Relaxed structures from a DFT study of In on Si's site at the Si core of the basal 30° Shockley partial in SiC (P63mc)

They can include metastable forms and reference structures, such as a clean host or a free molecule. Learned potentials proposed many of the starting structures, and made any amorphous part.

The defect in the dipole's cell (C448InSi447, charge +1), relaxed in r2SCAN:
896
Lattice="19.1785 -20.1684 -0.681 18.2296 20.1684 0.7312 0 0 12.3107" pbc="T T T"
C 20.701 -0.313 0.021
Si 11.867 0.265 0.049
Si 17.14 0.311 0.039
Si 20.811 -2.202 0.143
C 15.392 -0.33 0.092
C 17.277 -17.957 0.179
Si 20.84 -17.333 0.188
C 20.89 -15.443 0.243
C 20.893 -5.356 0.246
Si 19.101 -4.731 0.233
C 19.048 -2.835 0.165
C 24.448 -2.793 0.206
Si 15.488 -2.219 0.197
Si 26.24 -2.163 0.245
C 15.557 -15.432 0.275
Si 19.118 -14.809 0.252
C 19.142 -12.914 0.286
C 24.503 -12.929 0.311
Si 15.589 -12.284 0.32
Si 20.927 -12.292 0.288
C 15.593 -10.402 0.323
C 20.932 -10.401 0.301
Si 17.37 -9.771 0.301
Si 22.713 -9.768 0.322
C 17.361 -7.879 0.285
C 22.704 -7.867 0.317
Si 15.582 -7.26 0.299
Si 20.916 -7.248 0.285
C 15.561 -5.375 0.274
Si 13.78 -4.755 0.313
Si 24.475 -4.702 0.288
C 13.74 -2.862 0.278
Si 10.249 -2.317 0.338
C 13.809 -12.899 0.359
C 10.257 -10.386 0.426
C 26.288 -10.407 0.383
Si 12.038 -9.77 0.374
Si 28.071 -9.774 0.449
C 12.033 -7.89 0.356
Si 10.253 -7.282 0.417
Si 26.284 -7.221 0.393
C 10.249 -5.412 0.422
C 26.282 -5.305 0.364
C 28.067 -7.86 0.473
Si 8.479 -4.783 0.495
Si 29.898 -4.717 0.529
C 8.486 -2.906 0.535
C 31.675 -5.356 0.587
C 29.945 -2.821 0.572
Si 5 -2.221 0.647
Si 8.667 0.248 0.591
C 3.221 -2.845 0.661
Si 31.76 -2.195 0.666
C 5.076 -0.328 0.745
C 31.901 -0.294 0.783
Si 3.329 0.312 0.771
Si 35.434 0.321 0.82
Si 30.181 0.368 0.86
C 3.428 2.202 0.868
Si 7.052 2.786 0.935
Si 33.752 2.849 0.945
C 8.848 2.114 0.989
C 30.215 2.253 1.004
C 7.091 4.684 0.994
Si 5.305 5.336 0.961
Si 7.113 7.856 1.039
C 28.494 4.834 1.145
Si 10.698 5.295 1.121
Si 32.026 5.382 1.06
C 10.691 7.21 1.123
Si 28.501 2.982 1.155
C 26.71 7.304 1.235
Si 12.473 7.85 1.205
Si 28.489 7.914 1.17
C 12.465 9.751 1.214
Si 24.925 10.404 1.228
C 24.928 12.283 1.223
Si 12.475 12.916 1.243
C 24.992 2.256 1.345
C 12.498 4.683 1.26
C 23.179 4.756 1.333
Si 16.076 5.349 1.331
Si 21.399 5.376 1.35
Si 26.709 5.432 1.25
C 16.053 7.245 1.284
C 21.382 7.266 1.313
Si 17.827 7.876 1.306
Si 23.15 7.903 1.288
C 17.818 9.765 1.292
C 23.149 9.78 1.266
Si 14.25 10.386 1.26
Si 19.596 10.4 1.293
C 14.254 12.288 1.278
C 19.604 12.293 1.298
Si 17.828 12.914 1.305
Si 23.158 12.91 1.269
C 17.853 14.804 1.334
C 23.174 14.792 1.299
Si 16.083 15.436 1.33
Si 21.411 15.431 1.334
C 14.34 2.189 1.427
C 19.704 2.215 1.439
Si 12.524 2.785 1.356
Si 17.914 2.837 1.435
Si 23.211 2.871 1.391
C 17.865 4.726 1.364
C 16.135 17.333 1.387
Si 17.927 17.963 1.408
C 23.323 -0.302 1.536
Si 19.797 0.319 1.546
Si 25.042 0.363 1.509
C 18.01 19.858 1.485
C 18.054 -0.323 1.582
Si 14.45 0.298 1.605
C 19.935 -17.96 1.712
Si 18.174 -17.328 1.728
C 16.39 -2.847 1.736
C 21.721 -2.829 1.703
Si 18.145 -2.212 1.692
Si 23.488 -2.195 1.707
C 12.662 -0.351 1.697
C 18.219 -15.439 1.785
Si 16.452 -14.802 1.815
Si 21.795 -14.816 1.792
C 16.473 -12.911 1.849
C 21.82 -12.918 1.825
Si 18.255 -12.289 1.83
Si 23.608 -12.297 1.848
C 18.26 -10.402 1.838
Si 20.039 -9.77 1.837
C 14.695 -7.879 1.847
C 20.029 -7.874 1.826
Si 18.247 -7.254 1.818
C 18.223 -5.366 1.783
C 23.574 -5.35 1.818
Si 16.438 -4.74 1.795
Si 21.775 -4.726 1.78
C 27.203 -2.732 1.848
Si 12.827 -2.234 1.809
Si 12.927 -12.268 1.909
C 12.929 -10.394 1.904
C 23.609 -10.4 1.868
Si 14.704 -9.768 1.865
Si 25.393 -9.767 1.913
C 25.386 -7.855 1.92
Si 12.913 -7.263 1.883
Si 23.593 -7.243 1.859
C 12.893 -5.378 1.868
Si 11.113 -4.756 1.944
Si 27.188 -4.671 1.914
Si 9.364 -9.769 1.975
C 9.362 -7.896 1.962
Si 7.589 -7.273 2.022
Si 28.966 -7.233 2.03
C 7.598 -5.399 2.045
C 28.976 -5.324 2.044
C 11.066 -2.831 1.951
Si 5.838 -4.749 2.103
Si 32.582 -4.727 2.149
Si 7.665 -2.259 2.116
Si 29.079 -2.194 2.118
C 5.876 -2.856 2.161
C 32.632 -2.825 2.209
Si 2.351 -2.209 2.21
C 7.828 -0.367 2.194
Si 34.437 -2.204 2.252
C 29.431 -0.371 2.341
C 2.423 -0.314 2.287
C 34.53 -0.307 2.345
Si 0.673 0.319 2.307
Si 6.027 0.287 2.274
Si 32.78 0.331 2.37
C 6.127 2.174 2.442
Si 4.347 2.819 2.425
C 32.853 2.22 2.478
Si 31.109 2.873 2.549
C 4.396 4.712 2.483
Si 9.781 2.726 2.619
C 9.792 4.644 2.624
C 31.129 4.757 2.604
Si 8.002 5.307 2.557
C 8.009 7.219 2.583
C 27.604 2.55 2.703
Si 29.375 5.431 2.687
C 29.378 7.303 2.699
Si 9.793 7.846 2.651
C 9.787 9.752 2.677
Si 11.57 10.388 2.743
Si 25.831 2.967 2.845
C 25.805 4.828 2.81
Si 13.395 5.328 2.801
C 13.376 7.23 2.76
C 24.036 7.296 2.826
Si 15.154 7.864 2.811
Si 20.491 7.887 2.85
Si 25.814 7.912 2.781
C 15.144 9.758 2.805
C 20.486 9.771 2.831
C 25.815 9.782 2.76
Si 16.926 10.393 2.828
Si 22.261 10.405 2.811
C 11.57 12.297 2.767
C 16.932 12.291 2.84
C 22.268 12.292 2.811
Si 15.154 12.912 2.826
Si 20.495 12.915 2.838
In 27.623 0.475 2.858
C 11.607 2.135 2.898
C 22.349 2.227 2.947
C 15.191 4.713 2.87
C 20.525 4.736 2.901
Si 18.742 5.362 2.895
Si 24.039 5.418 2.856
C 18.72 7.255 2.853
C 15.178 14.807 2.854
C 20.517 14.802 2.867
Si 18.751 15.435 2.882
C 18.797 17.329 2.937
C 17.037 2.205 2.983
Si 15.237 2.824 2.955
Si 20.569 2.848 2.965
C 25.778 -0.375 3.08
C 15.402 -0.335 3.137
C 20.686 -0.317 3.105
Si 17.145 0.31 3.097
Si 22.424 0.331 3.07
C 19.043 -2.838 3.246
Si 20.803 -2.206 3.224
C 17.275 -17.957 3.256
Si 20.841 -17.333 3.263
C 20.891 -15.443 3.32
Si 19.118 -14.809 3.329
C 15.562 -5.376 3.348
C 20.891 -5.36 3.326
Si 19.099 -4.733 3.313
C 13.741 -2.867 3.335
C 24.398 -2.844 3.282
Si 15.489 -2.223 3.262
Si 26.165 -2.184 3.309
Si 11.792 0.255 3.298
C 15.556 -15.432 3.352
C 13.808 -12.899 3.437
C 19.142 -12.914 3.363
C 24.5 -12.926 3.389
Si 15.589 -12.284 3.396
Si 20.927 -12.292 3.365
C 15.594 -10.402 3.397
C 20.932 -10.401 3.379
Si 17.371 -9.772 3.377
Si 22.713 -9.769 3.401
C 12.034 -7.889 3.433
C 17.362 -7.88 3.361
C 22.703 -7.869 3.397
Si 15.583 -7.26 3.376
Si 20.916 -7.25 3.364
C 26.272 -5.311 3.44
Si 13.781 -4.757 3.385
Si 24.454 -4.725 3.365
C 10.258 -10.384 3.505
C 26.288 -10.407 3.461
Si 12.038 -9.769 3.45
Si 28.071 -9.774 3.526
Si 10.253 -7.284 3.485
Si 26.282 -7.224 3.47
C 10.248 -5.414 3.492
C 28.066 -7.861 3.551
Si 8.476 -4.789 3.584
Si 29.894 -4.715 3.621
C 8.474 -2.916 3.645
Si 10.229 -2.316 3.598
C 31.673 -5.354 3.666
C 3.221 -2.844 3.732
C 29.938 -2.82 3.684
Si 5.001 -2.221 3.716
Si 31.755 -2.199 3.759
C 5.085 -0.327 3.788
Si 3.333 0.311 3.828
Si 8.595 0.262 3.84
C 31.9 -0.301 3.914
Si 35.432 0.322 3.9
C 3.431 2.201 3.942
Si 30.174 0.349 3.957
Si 7.038 2.801 4.02
Si 33.75 2.849 4.023
Si 5.302 5.341 4.039
C 8.813 2.138 4.085
C 30.21 2.245 4.085
C 7.083 4.694 4.073
Si 32.025 5.382 4.138
Si 7.112 7.856 4.116
C 10.219 -0.506 4.16
Si 28.489 2.993 4.229
Si 10.7 5.295 4.196
C 10.691 7.21 4.199
C 12.504 4.687 4.331
C 28.497 4.847 4.257
Si 26.709 5.436 4.327
C 26.709 7.308 4.314
Si 12.473 7.85 4.282
Si 28.489 7.916 4.251
C 12.465 9.751 4.292
C 23.148 9.782 4.346
Si 14.249 10.387 4.337
Si 24.925 10.405 4.306
C 24.929 12.284 4.3
Si 12.474 12.917 4.321
Si 23.158 12.911 4.345
C 24.985 2.255 4.408
Si 12.537 2.795 4.428
C 17.863 4.724 4.442
C 23.176 4.757 4.41
Si 16.074 5.348 4.409
Si 21.398 5.377 4.429
C 16.052 7.244 4.363
C 21.382 7.267 4.392
Si 17.827 7.876 4.384
Si 23.149 7.905 4.367
C 17.818 9.765 4.37
Si 19.596 10.4 4.371
C 14.254 12.289 4.355
C 19.604 12.292 4.376
Si 17.828 12.914 4.383
C 17.853 14.804 4.412
C 23.174 14.793 4.372
Si 16.083 15.436 4.408
Si 21.411 15.432 4.409
C 14.357 2.191 4.499
C 19.701 2.214 4.52
Si 17.911 2.835 4.514
Si 23.212 2.87 4.464
C 16.134 17.333 4.465
Si 17.927 17.963 4.485
C 23.291 -0.305 4.64
Si 19.787 0.318 4.63
Si 25.008 0.35 4.568
C 18.008 19.858 4.563
C 18.036 -0.322 4.665
Si 14.536 0.297 4.668
C 19.938 -17.961 4.789
Si 18.175 -17.329 4.805
C 16.379 -2.844 4.816
C 21.712 -2.833 4.785
Si 18.137 -2.212 4.772
Si 23.475 -2.195 4.782
C 12.847 -0.367 4.754
C 18.219 -15.439 4.862
Si 16.452 -14.802 4.892
Si 21.792 -14.812 4.87
C 16.472 -12.911 4.927
C 21.818 -12.915 4.903
Si 18.254 -12.289 4.908
Si 23.607 -12.297 4.927
C 18.26 -10.402 4.916
C 23.609 -10.4 4.947
Si 14.71 -9.773 4.943
Si 20.039 -9.771 4.916
C 14.706 -7.891 4.925
C 20.028 -7.874 4.905
Si 18.245 -7.254 4.896
Si 23.592 -7.244 4.943
C 12.927 -5.417 4.946
C 18.219 -5.366 4.863
C 23.571 -5.353 4.907
Si 16.433 -4.738 4.874
Si 21.772 -4.728 4.861
C 27.177 -2.743 4.908
Si 12.873 -2.26 4.883
Si 12.93 -12.264 4.988
C 12.931 -10.39 4.982
Si 25.393 -9.767 4.991
C 9.365 -7.888 5.04
C 25.386 -7.854 4.999
Si 12.931 -7.283 4.961
Si 11.153 -4.836 5.018
Si 27.18 -4.673 4.987
C 11.167 -3.008 5.021
Si 9.366 -9.765 5.053
Si 7.588 -7.275 5.101
Si 28.963 -7.234 5.108
C 7.59 -5.404 5.125
C 28.968 -5.329 5.124
Si 5.829 -4.755 5.182
Si 32.586 -4.729 5.227
C 5.844 -2.869 5.24
Si 7.603 -2.251 5.198
Si 29.012 -2.164 5.199
C 32.641 -2.831 5.289
Si 2.358 -2.209 5.287
Si 34.441 -2.204 5.331
C 7.616 -0.358 5.294
C 2.442 -0.314 5.363
C 29.149 -0.259 5.449
C 34.541 -0.307 5.427
Si 0.682 0.317 5.383
Si 5.931 0.303 5.365
Si 32.797 0.333 5.455
C 6.103 2.188 5.522
Si 4.337 2.831 5.505
C 32.856 2.222 5.557
Si 31.107 2.871 5.622
C 4.39 4.72 5.561
Si 8.004 5.308 5.634
Si 9.8 2.739 5.687
C 9.798 4.651 5.701
C 31.131 4.757 5.682
C 8.009 7.22 5.661
Si 9.794 7.845 5.729
C 27.592 2.382 5.77
Si 29.383 5.446 5.769
C 13.374 7.228 5.839
C 29.383 7.313 5.782
C 9.787 9.752 5.755
C 25.816 9.784 5.838
Si 11.57 10.388 5.821
C 11.569 12.297 5.845
C 10.244 -0.515 5.9
Si 25.831 2.934 5.908
C 25.821 4.802 5.884
Si 13.393 5.324 5.882
Si 24.048 5.406 5.93
C 18.721 7.255 5.931
C 24.042 7.288 5.903
Si 15.153 7.864 5.889
Si 20.492 7.886 5.928
Si 25.816 7.913 5.858
C 15.144 9.757 5.883
C 20.486 9.771 5.909
Si 16.926 10.393 5.906
Si 22.261 10.406 5.89
C 16.932 12.29 5.917
C 22.269 12.294 5.889
Si 15.154 12.912 5.904
Si 20.496 12.916 5.915
C 15.18 14.805 5.932
C 20.519 14.803 5.944
C 11.638 2.154 5.958
C 22.353 2.229 6.028
Si 15.234 2.822 6.036
Si 20.571 2.849 6.044
C 15.19 4.712 5.952
C 20.526 4.736 5.98
Si 18.743 5.362 5.973
Si 18.752 15.436 5.96
C 18.8 17.331 6.015
C 25.933 -0.284 6.085
Si 27.579 0.561 6.134
C 17.035 2.205 6.066
C 15.394 -0.331 6.249
C 20.685 -0.316 6.194
Si 11.868 0.265 6.204
Si 17.142 0.311 6.197
Si 22.421 0.333 6.154
C 17.277 -17.956 6.334
Si 20.84 -17.333 6.343
C 19.042 -2.837 6.324
Si 20.803 -2.205 6.304
C 15.558 -15.432 6.431
C 20.89 -15.443 6.398
Si 19.118 -14.808 6.407
C 19.142 -12.914 6.441
Si 20.927 -12.292 6.443
C 17.362 -7.879 6.441
Si 20.915 -7.25 6.444
C 15.561 -5.375 6.43
C 20.891 -5.359 6.407
Si 19.099 -4.732 6.391
Si 24.465 -4.707 6.441
C 13.74 -2.862 6.434
C 24.421 -2.807 6.355
Si 15.488 -2.219 6.354
Si 26.196 -2.147 6.368
C 13.809 -12.9 6.515
C 24.502 -12.929 6.467
Si 15.589 -12.284 6.475
C 15.594 -10.402 6.478
C 20.932 -10.401 6.457
C 26.288 -10.407 6.539
Si 12.038 -9.769 6.53
Si 17.371 -9.771 6.456
Si 22.713 -9.769 6.48
C 12.033 -7.889 6.512
C 22.703 -7.868 6.478
Si 15.582 -7.259 6.455
Si 26.282 -7.221 6.549
C 26.275 -5.306 6.52
Si 13.78 -4.755 6.469
Si 10.249 -2.317 6.493
C 10.257 -10.385 6.584
Si 28.07 -9.774 6.604
C 28.065 -7.861 6.629
Si 10.253 -7.282 6.573
C 10.249 -5.412 6.577
C 31.671 -5.352 6.742
Si 8.479 -4.783 6.651
Si 29.893 -4.705 6.687
C 8.486 -2.906 6.69
C 29.935 -2.8 6.738
Si 8.667 0.248 6.746
C 3.221 -2.845 6.816
Si 5 -2.221 6.802
Si 31.756 -2.195 6.825
C 5.076 -0.328 6.9
Si 3.329 0.312 6.926
C 31.882 -0.296 6.963
Si 35.435 0.321 6.978
Si 30.151 0.354 7.024
C 3.428 2.202 7.023
C 8.848 2.114 7.144
Si 7.052 2.786 7.091
Si 33.751 2.85 7.1
C 7.091 4.684 7.149
Si 5.305 5.336 7.116
C 30.207 2.247 7.16
Si 32.027 5.381 7.215
Si 7.112 7.856 7.194
Si 28.488 2.983 7.287
C 28.494 4.834 7.317
Si 10.698 5.295 7.277
C 10.691 7.21 7.278
Si 28.489 7.915 7.33
C 12.498 4.683 7.415
Si 26.712 5.428 7.399
C 16.053 7.245 7.44
C 26.71 7.302 7.39
Si 12.473 7.85 7.36
Si 23.153 7.9 7.444
C 12.465 9.752 7.369
C 17.818 9.765 7.448
C 23.149 9.778 7.423
Si 14.249 10.387 7.415
Si 19.596 10.399 7.449
Si 24.926 10.403 7.385
C 14.253 12.29 7.433
C 24.929 12.282 7.379
Si 12.472 12.919 7.398
Si 23.158 12.91 7.425
C 25 2.255 7.489
Si 12.523 2.785 7.512
Si 23.219 2.869 7.542
C 17.865 4.726 7.52
C 23.183 4.754 7.487
Si 16.076 5.349 7.487
Si 21.402 5.375 7.506
C 21.384 7.265 7.469
Si 17.827 7.876 7.462
C 19.604 12.292 7.454
Si 17.829 12.914 7.461
C 17.854 14.804 7.489
C 23.174 14.792 7.454
Si 16.084 15.435 7.486
Si 21.411 15.431 7.489
C 16.136 17.332 7.543
Si 25.067 0.36 7.626
C 14.34 2.189 7.583
C 19.704 2.215 7.599
Si 17.914 2.837 7.592
Si 17.928 17.963 7.563
C 18.011 19.858 7.64
C 18.054 -0.323 7.746
C 23.343 -0.299 7.713
Si 19.797 0.32 7.713
Si 14.449 0.298 7.761
C 19.936 -17.959 7.866
Si 18.175 -17.327 7.882
C 18.22 -15.439 7.94
Si 21.796 -14.816 7.947
C 18.223 -5.366 7.942
Si 21.777 -4.723 7.938
C 16.39 -2.847 7.894
C 21.726 -2.825 7.863
Si 18.145 -2.211 7.851
Si 23.494 -2.188 7.86
C 12.662 -0.352 7.853
Si 16.454 -14.801 7.969
C 16.474 -12.911 8.004
C 21.82 -12.917 7.98
Si 18.255 -12.289 7.985
Si 23.608 -12.297 8.004
C 18.261 -10.402 7.994
C 23.61 -10.4 8.024
Si 14.704 -9.769 8.02
Si 20.039 -9.77 7.994
C 14.694 -7.879 8.002
C 20.029 -7.874 7.984
Si 12.913 -7.263 8.039
Si 18.246 -7.254 7.975
Si 23.595 -7.237 8.02
C 12.893 -5.378 8.024
C 23.578 -5.339 7.983
Si 16.438 -4.739 7.952
C 27.204 -2.721 7.981
Si 12.826 -2.234 7.965
Si 12.928 -12.269 8.065
C 12.928 -10.395 8.06
Si 9.364 -9.769 8.13
Si 25.393 -9.766 8.069
C 9.362 -7.896 8.117
C 25.386 -7.852 8.077
Si 11.113 -4.756 8.1
Si 27.189 -4.663 8.061
C 11.066 -2.831 8.107
Si 7.589 -7.273 8.178
Si 28.965 -7.231 8.184
C 7.598 -5.399 8.2
C 28.974 -5.321 8.197
Si 5.839 -4.749 8.259
Si 32.584 -4.727 8.303
C 5.876 -2.856 8.316
Si 7.666 -2.259 8.271
Si 29.053 -2.167 8.278
C 7.828 -0.367 8.349
C 32.635 -2.827 8.363
Si 2.351 -2.209 8.365
Si 34.439 -2.204 8.406
C 2.425 -0.314 8.442
Si 6.028 0.287 8.429
C 34.531 -0.307 8.501
Si 0.676 0.319 8.461
Si 32.78 0.331 8.526
Si 27.65 0.553 8.51
C 29.287 -0.292 8.569
C 6.127 2.174 8.597
C 32.855 2.221 8.632
Si 4.347 2.819 8.58
C 4.396 4.712 8.639
Si 31.11 2.871 8.698
Si 8.002 5.307 8.713
C 8.009 7.219 8.738
Si 9.781 2.726 8.774
C 9.792 4.644 8.78
C 31.131 4.755 8.759
Si 29.377 5.427 8.844
Si 9.793 7.846 8.806
C 9.787 9.752 8.833
C 27.629 2.373 8.859
C 13.376 7.23 8.915
C 29.379 7.3 8.859
Si 25.818 7.908 8.936
C 25.816 9.779 8.916
Si 11.57 10.388 8.898
C 11.569 12.298 8.922
Si 25.856 2.928 8.989
C 15.191 4.713 9.026
C 25.831 4.794 8.961
Si 13.395 5.328 8.956
Si 24.054 5.401 9.008
C 18.722 7.255 9.008
C 24.045 7.283 8.981
Si 15.154 7.865 8.966
Si 20.493 7.886 9.005
C 15.144 9.758 8.96
C 20.486 9.771 8.986
Si 16.926 10.393 8.983
Si 22.262 10.404 8.967
C 16.932 12.29 8.995
C 22.268 12.291 8.966
Si 15.154 12.912 8.981
Si 20.496 12.915 8.993
C 15.179 14.806 9.009
C 20.518 14.801 9.022
Si 18.751 15.435 9.037
C 11.607 2.135 9.053
C 17.036 2.206 9.139
C 22.36 2.229 9.105
Si 15.237 2.824 9.111
Si 20.574 2.848 9.121
C 20.529 4.736 9.057
Si 18.744 5.361 9.051
C 18.798 17.329 9.092
C 26.076 -0.244 9.198
Si 22.453 0.338 9.23
C 15.4 -0.335 9.293
C 20.708 -0.312 9.273
Si 17.143 0.311 9.255
C 17.277 -17.956 9.41
Si 20.841 -17.333 9.419
C 19.05 -2.834 9.404
C 24.45 -2.789 9.431
Si 15.488 -2.222 9.419
Si 20.814 -2.202 9.383
C 15.559 -15.431 9.506
C 20.891 -15.443 9.476
Si 19.119 -14.808 9.485
C 19.143 -12.914 9.519
C 24.501 -12.926 9.544
Si 20.928 -12.291 9.521
C 20.933 -10.4 9.535
Si 17.37 -9.771 9.533
C 17.361 -7.88 9.517
Si 15.582 -7.26 9.532
Si 20.916 -7.247 9.521
C 15.561 -5.376 9.504
C 20.894 -5.355 9.484
Si 13.781 -4.757 9.541
Si 19.102 -4.73 9.469
Si 24.477 -4.696 9.517
C 13.74 -2.867 9.491
Si 26.238 -2.132 9.453
Si 11.791 0.255 9.453
C 13.81 -12.899 9.592
Si 15.59 -12.284 9.551
C 15.594 -10.402 9.553
C 26.288 -10.407 9.617
Si 12.038 -9.77 9.606
Si 22.714 -9.767 9.557
C 12.033 -7.89 9.589
C 22.705 -7.864 9.554
Si 10.253 -7.284 9.641
Si 26.284 -7.219 9.624
C 10.248 -5.414 9.647
C 26.282 -5.302 9.593
C 10.256 -10.386 9.66
Si 28.071 -9.774 9.681
C 28.066 -7.86 9.705
Si 8.476 -4.789 9.739
C 31.674 -5.354 9.82
Si 29.896 -4.712 9.767
C 8.474 -2.916 9.801
C 29.941 -2.811 9.823
Si 10.228 -2.316 9.753
C 3.221 -2.845 9.888
Si 5.001 -2.221 9.872
Si 31.76 -2.195 9.908
C 5.085 -0.327 9.944
Si 3.333 0.311 9.984
Si 8.594 0.262 9.996
C 31.887 -0.297 10.056
Si 35.437 0.322 10.052
Si 30.157 0.359 10.094
C 3.431 2.201 10.098
C 8.813 2.138 10.24
C 30.224 2.242 10.244
Si 7.038 2.801 10.176
Si 33.753 2.852 10.176
C 7.083 4.694 10.228
Si 5.302 5.341 10.195
C 10.218 -0.507 10.316
Si 32.028 5.382 10.291
Si 7.112 7.856 10.272
Si 28.508 2.948 10.363
C 28.492 4.807 10.4
Si 10.7 5.295 10.351
C 10.691 7.21 10.354
Si 12.473 7.85 10.438
Si 28.489 7.914 10.405
C 12.465 9.751 10.447
C 12.503 4.688 10.486
Si 26.714 5.419 10.48
C 16.052 7.244 10.518
C 21.385 7.265 10.547
C 26.712 7.295 10.469
Si 17.827 7.876 10.539
Si 23.154 7.899 10.522
C 17.818 9.765 10.525
C 23.15 9.777 10.501
Si 14.249 10.387 10.493
Si 19.596 10.399 10.526
Si 24.926 10.403 10.461
C 14.254 12.289 10.511
C 19.604 12.292 10.531
C 24.929 12.283 10.455
Si 12.474 12.917 10.475
Si 17.828 12.914 10.538
Si 23.159 12.911 10.5
C 23.175 14.793 10.527
C 25.006 2.269 10.565
Si 12.536 2.795 10.583
Si 23.219 2.873 10.62
C 17.864 4.725 10.597
C 23.185 4.755 10.565
Si 16.074 5.348 10.564
Si 21.403 5.376 10.583
C 17.854 14.804 10.567
Si 16.084 15.435 10.563
Si 21.411 15.431 10.564
C 16.136 17.332 10.619
Si 17.928 17.963 10.64
Si 25.12 0.394 10.69
C 14.356 2.191 10.655
C 19.702 2.215 10.674
Si 17.911 2.836 10.669
C 18.011 19.858 10.717
C 18.038 -0.32 10.82
C 23.392 -0.291 10.789
Si 14.534 0.298 10.823
Si 19.791 0.32 10.784
C 19.938 -17.961 10.944
C 21.74 -2.819 10.939
Si 18.139 -2.21 10.927
Si 23.514 -2.184 10.939
C 12.846 -0.367 10.909
Si 18.176 -17.329 10.96
C 18.22 -15.439 11.018
Si 16.453 -14.802 11.048
Si 21.792 -14.812 11.026
C 18.22 -5.365 11.017
Si 16.433 -4.738 11.029
Si 21.783 -4.719 11.015
C 16.38 -2.843 10.971
Si 12.872 -2.26 11.039
C 16.473 -12.91 11.082
C 21.819 -12.915 11.058
Si 12.929 -12.267 11.142
Si 18.255 -12.289 11.063
Si 23.608 -12.297 11.082
C 12.93 -10.392 11.137
C 18.26 -10.402 11.071
C 23.611 -10.4 11.102
Si 14.709 -9.774 11.098
Si 20.039 -9.77 11.071
Si 25.394 -9.765 11.146
C 14.705 -7.892 11.08
C 20.028 -7.874 11.059
Si 12.93 -7.284 11.116
Si 18.244 -7.253 11.051
Si 23.597 -7.235 11.096
C 12.927 -5.418 11.101
C 23.584 -5.334 11.057
Si 27.188 -4.673 11.141
C 27.2 -2.734 11.067
Si 9.365 -9.766 11.208
C 9.365 -7.888 11.195
C 25.388 -7.85 11.153
Si 11.153 -4.836 11.174
C 11.166 -3.008 11.176
Si 7.588 -7.275 11.256
Si 28.965 -7.236 11.261
C 7.59 -5.404 11.28
C 28.973 -5.329 11.274
Si 5.829 -4.755 11.337
Si 29.033 -2.187 11.348
Si 32.586 -4.73 11.381
C 5.844 -2.869 11.396
C 32.642 -2.831 11.44
Si 7.602 -2.251 11.353
Si 2.358 -2.209 11.443
C 7.616 -0.358 11.45
Si 34.443 -2.203 11.483
C 2.442 -0.314 11.519
Si 0.682 0.317 11.538
Si 5.931 0.303 11.521
C 29.188 -0.28 11.583
C 34.546 -0.307 11.575
Si 32.804 0.335 11.593
C 6.103 2.188 11.677
C 32.861 2.224 11.709
Si 4.336 2.831 11.66
C 4.39 4.719 11.717
Si 9.8 2.739 11.842
Si 31.117 2.877 11.778
C 31.134 4.759 11.835
Si 8.004 5.308 11.789
C 8.009 7.22 11.816
Si 27.63 0.542 11.924
C 27.608 2.339 11.936
C 9.798 4.652 11.857
Si 29.382 5.436 11.914
C 29.382 7.305 11.93
Si 9.794 7.845 11.884
C 9.788 9.752 11.91
C 25.829 4.79 12.044
Si 13.393 5.325 12.037
C 13.374 7.228 11.994
Si 15.154 7.864 12.044
Si 25.818 7.91 12.013
C 15.144 9.757 12.038
C 25.816 9.782 11.992
Si 11.57 10.388 11.976
Si 22.261 10.406 12.043
C 11.57 12.297 12
C 22.269 12.293 12.043
C 10.244 -0.515 12.056
C 11.638 2.154 12.113
Si 25.83 2.927 12.085
C 15.189 4.712 12.107
C 20.527 4.736 12.133
Si 18.743 5.362 12.127
Si 24.051 5.402 12.089
C 18.721 7.255 12.085
C 24.045 7.284 12.06
Si 20.492 7.886 12.082
C 20.486 9.771 12.063
Si 16.926 10.393 12.061
C 16.933 12.29 12.072
Si 15.155 12.911 12.059
Si 20.496 12.916 12.07
C 15.181 14.805 12.087
C 20.519 14.803 12.1
Si 18.752 15.436 12.115
C 17.034 2.206 12.22
C 22.359 2.231 12.178
Si 15.233 2.823 12.191
Si 20.573 2.849 12.197
C 18.8 17.331 12.17
C 26.064 -0.26 12.333
Si 22.444 0.337 12.295
